Relaxed surfaces of La4SnTe3 (I4/mmm)

Miller indices refer to the conventional cell with roughly a = 6.5 Å, c = 13.1 Å. A slab's termination, or an adsorbate's site, needn't be the most stable one. Unless it was free, the lattice is the bulk crystal's, which may come from another functional.

A (001) slab (8 La, 2 Sn and 6 Te atoms), relaxed in r2SCAN+rVV10 with the first 8 atoms held:
16
Lattice="6.4905 0 0 0 6.4905 0 0 0 25.4435" pbc="T T F"
Te 0 0 11.125
La 3.245 0 11.125
La 0 3.245 11.125
Sn 3.245 3.245 11.125
La 3.245 3.245 14.319
La 0 0 14.429
Te 3.245 0 14.374
Te 0 3.245 14.374
Te 3.245 0 7.707
Te 0 3.245 7.707
La 0 0 8.042
La 3.245 3.245 8.058
La 3.245 0 17.529
La 0 3.245 17.529
Sn 0 0 17.666
Te 3.245 3.245 17.705

A (301) slab (40 La, 10 Sn and 30 Te atoms), relaxed in r2SCAN+rVV10:
80
Lattice="6.4905 0 0 0 39.53 0 0 0 26.3107" pbc="T T F"
Te 0 6.554 7.687
La 3.245 6.691 8.036
Te 0 29.519 8.202
Te 3.245 9.763 8.293
La 3.245 29.677 8.491
La 0 9.714 8.607
Sn 0 12.873 8.927
Sn 3.245 32.691 8.884
La 3.245 12.878 9.06
La 0 32.65 9.069
Te 3.245 16.089 9.318
Te 0 35.861 9.32
La 0 15.972 9.598
La 3.245 35.778 9.609
Te 0 19.253 9.793
Te 3.245 39.042 9.796
La 3.245 19.203 10.123
La 0 38.975 10.127
Te 0 2.658 10.335
Te 3.245 22.42 10.316
La 3.245 2.657 10.616
La 0 22.441 10.602
La 0 5.849 10.928
Sn 0 25.594 10.915
Sn 3.245 5.858 10.992
La 3.245 25.557 11.073
La 0 28.749 11.415
Te 3.245 28.82 11.5
La 3.245 9.05 11.589
Te 0 9.062 11.675
Te 3.245 12.294 12.141
La 3.245 32.04 12.114
La 0 12.284 12.156
Te 0 32.035 12.164
Te 0 15.492 12.658
La 3.245 15.543 12.662
Te 3.245 35.247 12.653
La 0 35.309 12.66
La 0 18.699 13.155
Sn 3.245 18.699 13.155
Sn 0 38.464 13.155
La 3.245 38.464 13.155
La 3.245 21.856 13.649
La 0 2.09 13.65
Te 3.245 2.151 13.658
Te 0 21.907 13.652
Te 0 5.364 14.147
La 3.245 5.359 14.197
La 0 25.114 14.155
Te 3.245 25.105 14.17
Te 0 28.337 14.636
La 3.245 28.348 14.721
Te 3.245 8.579 14.811
La 0 8.65 14.896
La 3.245 11.841 15.238
Sn 3.245 31.541 15.318
Sn 0 11.805 15.396
La 0 31.55 15.382
La 0 14.958 15.708
La 3.245 34.742 15.695
Te 3.245 14.979 15.995
Te 0 34.741 15.976
La 3.245 18.196 16.188
La 0 37.954 16.183
Te 0 18.146 16.518
Te 3.245 37.887 16.514
La 3.245 1.621 16.701
La 0 21.427 16.713
Te 0 1.537 16.99
Te 3.245 21.31 16.992
La 0 4.749 17.241
La 3.245 24.521 17.25
Sn 3.245 4.708 17.427
Sn 0 24.525 17.383
La 0 27.685 17.704
La 3.245 7.721 17.82
Te 3.245 27.636 18.018
Te 0 7.88 18.109
La 3.245 30.707 18.275
Te 0 30.845 18.624

A (301) slab (20 La, 5 Sn and 15 Te atoms), relaxed in r2SCAN+rVV10 with the first 16 atoms held:
40
Lattice="6.4905 0 0 -3.2453 19.765 0 0 0 25.7772" pbc="T T F"
La 3.245 9.029 11.012
Te 0 9.083 11.021
La 0 12.289 11.555
Te 3.245 12.289 11.555
Te 0 15.494 12.088
La 3.245 15.548 12.097
La 0 18.699 12.622
Sn 3.245 18.699 12.622
La 0 2.085 13.146
Te 3.245 2.14 13.155
Te 0 5.345 13.689
La 3.245 5.345 13.689
La 0 8.605 14.232
Te 3.245 8.55 14.222
Sn 0 11.756 14.756
La 3.245 11.756 14.756
Te 3.245 9.73 7.752
La 0 9.902 8
Sn 0 12.932 8.313
La 3.245 12.894 8.476
Te 3.245 16.12 8.76
La 0 16.026 9.043
Te 0 19.297 9.269
La 3.245 19.235 9.594
Te 0 2.691 9.818
La 3.245 2.713 10.108
Sn 3.245 5.862 10.46
La 0 5.825 10.599
La 0 14.964 15.125
Te 3.245 14.961 15.403
La 3.245 18.178 15.649
Te 0 18.118 15.981
La 3.245 1.64 16.214
Te 0 1.525 16.49
La 0 4.74 16.769
Sn 3.245 4.741 16.92
La 3.245 7.902 17.272
Te 0 7.871 17.538
La 0 10.958 17.72
Te 3.245 11.099 18.041

A (101) slab (12 La, 3 Sn and 9 Te atoms), relaxed in r2SCAN+rVV10 with the first 12 atoms held:
24
Lattice="6.4905 0 0 -3.2453 7.2641 0 0 0 31.6087" pbc="T T F"
Te 0 2.915 12.175
La 3.245 2.915 12.175
Te 3.245 5.822 13.627
La 0 5.871 13.651
La 0 1.465 15.079
Sn 3.245 1.465 15.079
La 3.245 4.323 16.506
Te 0 4.372 16.53
Te 0 0.015 17.982
La 3.245 0.015 17.982
Te 3.245 2.922 19.434
La 0 2.971 19.458
Te 0 1.507 7.701
La 3.245 1.575 8.027
Sn 3.245 4.362 9.234
La 0 4.273 9.358
La 3.245 7.225 10.625
Te 0 7.247 10.717
La 3.245 5.82 20.933
Sn 0 5.858 20.895
La 3.245 1.521 22.199
Te 0 1.406 22.432
La 0 4.279 23.524
Te 3.245 4.305 23.903

A (105) slab (40 La, 10 Sn and 30 Te atoms), relaxed in r2SCAN+rVV10:
80
Lattice="6.4905 0 0 0 34.9588 0 0 0 27.706" pbc="T T F"
Te 3.245 2.966 7.762
La 0 2.824 8.049
Te 0 10.149 8.31
Te 3.245 27.629 8.279
La 3.245 10.106 8.677
La 0 27.57 8.653
Sn 3.245 17.368 8.978
Sn 0 34.895 9.002
La 0 17.314 9.144
La 3.245 0.029 9.176
Te 3.245 7.159 9.544
Te 0 24.598 9.501
La 3.245 24.788 9.843
La 0 7.329 9.873
Te 0 14.406 10.188
Te 3.245 31.945 10.172
La 3.245 14.526 10.396
La 0 32.021 10.412
Te 3.245 21.722 10.722
Te 0 4.231 10.835
La 3.245 4.244 10.854
La 0 21.782 11.003
La 3.245 28.935 11.342
La 0 11.424 11.381
Sn 3.245 11.454 11.431
Sn 0 28.941 11.395
La 3.245 18.691 11.862
La 0 1.199 12.017
Te 0 18.688 12.003
Te 3.245 1.218 12.086
La 0 25.913 12.617
La 3.245 8.425 12.651
Te 3.245 25.966 12.709
Te 0 8.475 12.786
La 0 15.674 13.289
Te 3.245 15.726 13.306
Te 0 33.185 13.334
La 3.245 33.166 13.301
Sn 3.245 5.411 13.836
La 3.245 22.924 13.846
La 0 5.413 13.86
Sn 0 22.926 13.87
Te 0 12.611 14.4
La 3.245 12.663 14.417
La 0 30.13 14.405
Te 3.245 30.111 14.372
Te 3.245 19.863 14.92
Te 0 2.371 14.997
La 3.245 2.424 15.089
La 0 19.912 15.055
Te 0 27.12 15.62
Te 3.245 9.649 15.703
La 3.245 27.139 15.689
La 0 9.646 15.844
Sn 0 16.884 16.275
La 3.245 16.913 16.325
Sn 3.245 34.355 16.311
La 0 34.361 16.364
La 3.245 6.555 16.703
La 0 24.093 16.852
Te 3.245 24.106 16.871
Te 0 6.615 16.984
La 0 13.811 17.31
La 3.245 31.275 17.294
Te 3.245 13.932 17.518
Te 0 31.351 17.534
La 3.245 21.009 17.833
La 0 3.549 17.863
Te 3.245 3.74 18.205
Te 0 21.178 18.162
La 0 28.308 18.53
La 3.245 11.023 18.562
Sn 0 10.969 18.728
Sn 3.245 28.401 18.704
La 0 18.231 19.029
La 3.245 0.768 19.053
Te 0 0.709 19.427
Te 3.245 18.188 19.396
La 3.245 25.513 19.657
Te 0 25.371 19.944

A (101) slab (24 La, 6 Sn and 18 Te atoms), relaxed in r2SCAN+rVV10:
48
Lattice="6.4905 0 0 0 14.5283 0 0 0 33.0604" pbc="T T F"
Te 3.245 1.549 7.697
La 0 1.58 8.082
Te 3.245 11.626 9.144
Te 0 4.464 9.16
La 3.245 4.325 9.451
La 0 11.695 9.482
La 3.245 14.524 10.632
Sn 3.245 7.24 10.673
Sn 0 14.513 10.725
La 0 7.159 10.856
La 3.245 10.104 12.044
La 0 2.888 12.128
Te 3.245 2.873 12.222
Te 0 10.148 12.184
La 3.245 5.817 13.635
La 0 13.085 13.627
Te 3.245 13.077 13.58
Te 0 5.798 13.682
Te 0 1.455 15.075
La 3.245 1.501 15.112
Te 3.245 8.738 15.056
La 0 8.773 15.102
La 0 4.342 16.547
Sn 3.245 4.368 16.525
Sn 0 11.626 16.536
La 3.245 11.651 16.513
La 0 14.492 17.949
Te 3.245 0.01 17.986
La 3.245 7.221 17.959
Te 0 7.255 18.005
La 3.245 2.908 19.434
La 0 10.176 19.425
Te 3.245 10.195 19.378
Te 0 2.916 19.48
Te 0 13.12 20.838
Te 3.245 5.845 20.876
La 3.245 13.105 20.932
La 0 5.889 21.016
La 3.245 8.834 22.204
Sn 3.245 1.48 22.335
La 0 1.469 22.429
Sn 0 8.753 22.388
La 3.245 4.298 23.578
La 0 11.668 23.609
Te 0 4.367 23.916
Te 3.245 11.529 23.9
La 3.245 14.413 24.978
Te 0 14.444 25.364

A (105) slab (20 La, 5 Sn and 15 Te atoms), relaxed in r2SCAN+rVV10 with the first 16 atoms held:
40
Lattice="6.4905 0 0 -3.2453 17.4794 0 0 0 27.1027" pbc="T T F"
La 0 12.046 11.389
Te 3.245 12.066 11.44
La 0 1.82 12.043
Te 3.245 1.82 12.043
Te 0 9.053 12.646
La 3.245 9.074 12.698
La 0 16.287 13.25
Sn 3.245 16.287 13.25
La 0 6.02 13.802
Te 3.245 6.041 13.853
Te 0 13.274 14.456
La 3.245 13.274 14.456
Te 0 3.028 15.06
La 3.245 3.049 15.111
La 0 10.262 15.663
Sn 3.245 10.262 15.663
Te 3.245 3.516 7.712
La 0 3.452 8.067
Sn 0 10.787 8.444
La 3.245 10.721 8.582
Te 0 0.477 8.91
La 3.245 0.637 9.2
Te 3.245 7.794 9.58
La 0 7.898 9.742
Te 0 15.062 10.143
La 3.245 15.133 10.399
Sn 0 4.835 10.8
La 3.245 4.819 10.794
Te 3.245 0.008 16.274
La 3.245 17.466 16.252
La 3.245 7.213 16.739
Te 0 7.271 16.925
La 0 14.416 17.331
Te 3.245 14.555 17.587
La 0 4.23 17.958
Sn 3.245 4.317 18.124
La 3.245 11.595 18.42
Te 0 11.528 18.768
La 3.245 1.421 19.06
Te 0 1.279 19.344

A (102) slab (20 La, 5 Sn and 15 Te atoms), relaxed in r2SCAN+rVV10 with the first 16 atoms held:
40
Lattice="6.4905 0 0 0 18.3699 0 0 0 27.1212" pbc="T T F"
Te 0 0.006 12.412
Te 0 4.598 12.412
La 3.245 4.598 12.412
Te 0 9.191 12.412
La 3.245 9.152 12.373
Sn 0 13.783 12.412
La 3.245 13.783 12.412
La 3.245 0.045 12.451
La 0 2.305 14.709
Sn 3.245 2.305 14.709
La 0 6.937 14.748
Te 3.245 6.898 14.709
La 0 11.49 14.709
Te 3.245 11.49 14.709
La 0 16.044 14.67
Te 3.245 16.083 14.709
Te 0 4.717 7.74
Sn 0 18.303 7.849
La 3.245 18.298 8.005
La 3.245 4.661 8.055
La 0 2.278 9.976
Te 3.245 2.299 10.113
Sn 3.245 6.914 10.088
Te 3.245 11.492 10.064
Te 3.245 16.017 10.09
La 0 6.796 10.194
La 0 16.172 10.201
La 0 11.506 10.357
La 3.245 0.026 16.761
La 3.245 4.692 16.872
La 3.245 13.66 16.91
Sn 0 9.21 16.997
Te 0 4.515 17.063
La 3.245 9.214 17.077
Te 0 13.903 17.06
Te 0 18.365 17.054
La 0 6.897 19.011
La 0 11.53 19.012
Te 3.245 6.799 19.378
Te 3.245 11.602 19.401

A (103) slab (24 La, 6 Sn and 18 Te atoms), relaxed in r2SCAN+rVV10:
48
Lattice="6.4905 0 0 0 23.4113 0 0 0 26.4506" pbc="T T F"
Sn 0 23.274 7.778
La 3.245 23.263 7.974
Te 0 4.565 8.571
Te 3.245 16.091 8.639
La 3.245 4.449 8.906
La 0 16.118 9.009
Te 0 9.097 9.543
Te 3.245 20.632 9.601
La 0 20.8 9.761
La 3.245 8.989 9.884
La 0 1.788 10.301
Te 3.245 1.774 10.514
Te 0 13.425 10.474
La 3.245 13.667 10.76
La 0 6.329 11.323
Sn 3.245 6.299 11.389
Sn 0 18.024 11.411
La 3.245 17.955 11.387
La 0 10.842 12.353
Te 3.245 10.851 12.377
La 3.245 22.541 12.356
Te 0 22.572 12.367
Te 0 3.552 13.06
La 3.245 3.615 13.214
La 0 15.307 13.236
Te 3.245 15.37 13.391
Te 0 8.071 14.074
La 3.245 8.08 14.098
La 0 19.793 14.095
Te 3.245 19.762 14.083
Sn 3.245 0.898 15.04
La 0 0.967 15.063
Sn 0 12.623 15.062
La 3.245 12.593 15.127
La 0 5.255 15.691
Te 0 17.148 15.937
Te 3.245 5.497 15.976
La 3.245 17.134 16.15
La 0 9.933 16.567
La 3.245 21.533 16.689
Te 0 21.702 16.849
Te 3.245 9.825 16.907
La 3.245 2.804 17.442
La 0 14.473 17.545
Te 0 2.831 17.812
Te 3.245 14.357 17.88
La 0 19.07 18.477
Sn 3.245 19.059 18.672

A (103) slab (12 La, 3 Sn and 9 Te atoms), relaxed in r2SCAN+rVV10 with the first 8 atoms held:
24
Lattice="6.4905 0 0 -3.2453 11.7056 0 0 0 25.5497" pbc="T T F"
Te 3.245 0.014 11.424
La 0 0.045 11.469
La 0 4.517 12.324
Te 3.245 4.517 12.324
La 0 8.99 13.179
Te 3.245 9.02 13.225
Sn 0 1.818 14.126
La 3.245 1.818 14.126
Te 3.245 5.317 7.713
La 0 5.315 8.096
Te 3.245 9.952 8.654
La 0 9.85 8.956
Te 0 2.608 9.543
La 3.245 2.808 9.738
Sn 0 7.205 10.523
La 3.245 7.217 10.458
Te 0 6.339 15.009
La 3.245 6.308 15.147
La 3.245 10.751 15.827
Te 0 10.872 15.957
La 0 3.658 16.594
Te 3.245 3.549 16.896
La 0 8.23 17.556
Sn 3.245 8.208 17.705
